Relaxed structures: I4/mmm BaO2(001) on Cmcm Ta3N5(110)

4 cells of BaO2(001) on 1 of Ta3N5(110), with [110] along [1-10]; the film is strained by +2.1% and −4.2% in the plane and +0.9% along its normal. The learned potential PET-MAD placed the film on the substrate, for up to three pairs of terminations. DFT then relaxed up to 6 Å on each side of the interface, with the rest of the substrate held and the rest of the film rigid, and the same atoms of each slab alone.

The strained slab of I4/mmm BaO2(001) alone (24 Ba and 48 O atoms), relaxed in r2SCAN+rVV10:
72
Lattice="5.4743 0 0 0 10.272 0 0 0 32" pbc="T T F"
O 4.191 2.472 6.682
O 1.454 5.04 6.682
O 4.191 7.608 6.682
O 1.454 10.176 6.682
Ba 1.455 2.472 7.453
Ba 4.192 5.04 7.453
Ba 1.455 7.608 7.453
Ba 4.192 10.176 7.453
O 4.191 2.472 8.173
O 1.454 5.04 8.173
O 4.191 7.608 8.173
O 1.454 10.177 8.173
O 1.453 2.476 10.113
O 4.19 5.044 10.113
O 1.453 7.612 10.113
O 4.19 10.18 10.113
Ba 4.193 2.475 10.851
Ba 1.456 5.043 10.851
Ba 4.193 7.611 10.851
Ba 1.456 10.179 10.851
O 1.456 2.476 11.593
O 4.193 5.044 11.593
O 1.456 7.612 11.593
O 4.193 10.18 11.593
O 4.195 2.476 13.536
O 1.457 5.044 13.536
O 4.195 7.612 13.536
O 1.457 10.181 13.536
Ba 1.458 2.477 14.283
Ba 4.195 5.045 14.283
Ba 1.458 7.613 14.283
Ba 4.195 10.181 14.283
O 4.193 2.476 15.029
O 1.456 5.044 15.029
O 4.193 7.612 15.029
O 1.456 10.18 15.029
O 1.457 2.476 16.972
O 4.195 5.044 16.972
O 1.457 7.612 16.972
O 4.195 10.181 16.972
Ba 4.195 2.477 17.719
Ba 1.458 5.045 17.719
Ba 4.195 7.613 17.719
Ba 1.458 10.181 17.719
O 1.456 2.476 18.465
O 4.193 5.044 18.465
O 1.456 7.612 18.465
O 4.193 10.18 18.465
O 4.195 2.476 20.408
O 1.457 5.044 20.408
O 4.195 7.612 20.408
O 1.457 10.181 20.408
Ba 1.451 2.474 21.142
Ba 4.188 5.042 21.142
Ba 1.451 7.61 21.142
Ba 4.188 10.178 21.142
O 4.188 2.477 21.889
O 1.451 5.045 21.889
O 4.188 7.613 21.889
O 1.451 10.181 21.889
O 1.452 2.469 23.809
O 4.189 5.037 23.809
O 1.452 7.605 23.809
O 4.189 10.173 23.809
Ba 4.189 2.467 24.546
Ba 1.452 5.036 24.546
Ba 4.189 7.604 24.546
Ba 1.452 10.172 24.546
O 1.451 2.467 25.304
O 4.188 5.035 25.304
O 1.451 7.603 25.304
O 4.188 10.171 25.304
